Relaxed surfaces of Ca9Ge2S8 (P21/m)

Miller indices refer to the conventional cell with roughly a = 5.8 Å, b = 5.8 Å, c = 53.8 Å, beta = 90.0°. A slab's termination, or an adsorbate's site, needn't be the most stable one. Unless it was free, the lattice is the bulk crystal's, which may come from another functional.

A (001) slab (36 Ca, 8 Ge and 32 S atoms), relaxed in r2SCAN:
76
Lattice="5.7355 0 0 0 5.7404 0 0 0 66.4258" pbc="T T F"
Ge 0.428 4.305 7.64
Ca 1.363 1.435 7.817
Ge 4.03 3 7.854
Ge 4.03 5.61 7.854
Ge 4.873 4.305 9.869
Ca 2.013 4.305 10.401
S 1.766 1.435 10.593
Ca 4.635 1.435 10.553
Ca 1.853 1.435 13.344
S 1.908 4.305 13.301
Ca 4.775 4.305 13.347
S 4.72 1.435 13.355
S 1.873 1.435 16.182
Ca 4.741 1.435 16.189
Ca 1.889 4.305 16.165
S 4.757 4.305 16.155
Ca 1.879 1.435 19.019
S 4.747 1.435 19.014
S 1.884 4.305 19.005
Ca 4.751 4.305 19.016
S 4.75 4.305 21.849
S 1.881 1.435 21.852
Ca 4.749 1.435 21.858
Ca 1.882 4.305 21.854
Ca 1.882 1.435 24.695
S 4.75 1.435 24.692
S 1.882 4.305 24.691
Ca 4.75 4.305 24.695
S 1.883 1.435 27.532
Ca 4.75 1.435 27.534
Ca 1.883 4.305 27.534
S 4.751 4.305 27.532
Ca 1.883 1.435 30.374
S 4.751 1.435 30.373
S 1.883 4.305 30.372
Ca 4.751 4.305 30.373
S 1.884 1.435 33.213
Ca 4.752 1.435 33.213
Ca 1.884 4.305 33.213
S 4.752 4.305 33.213
Ca 1.885 1.435 36.052
S 4.752 1.435 36.053
S 1.885 4.305 36.053
Ca 4.752 4.305 36.052
S 1.885 1.435 38.894
Ca 4.753 1.435 38.892
Ca 1.885 4.305 38.891
S 4.753 4.305 38.894
Ca 1.886 1.435 41.731
S 4.753 1.435 41.735
S 1.886 4.305 41.734
Ca 4.754 4.305 41.73
S 1.886 1.435 44.577
Ca 4.753 1.435 44.572
Ca 1.887 4.305 44.568
S 4.755 4.305 44.573
Ca 1.884 1.435 47.41
S 4.752 1.435 47.421
S 1.889 4.305 47.412
Ca 4.757 4.305 47.407
Ca 1.895 4.305 50.237
S 4.763 4.305 50.244
S 1.879 1.435 50.27
Ca 4.747 1.435 50.261
Ca 1.86 1.435 53.079
S 4.728 1.435 53.124
S 1.916 4.305 53.071
Ca 4.783 4.305 53.082
S 4.869 4.305 55.833
Ca 2 4.305 55.872
Ca 4.622 1.435 56.025
Ge 1.763 1.435 56.557
Ge 2.605 0.13 58.572
Ge 2.605 2.74 58.572
Ca 5.272 4.305 58.609
Ge 0.472 1.435 58.786
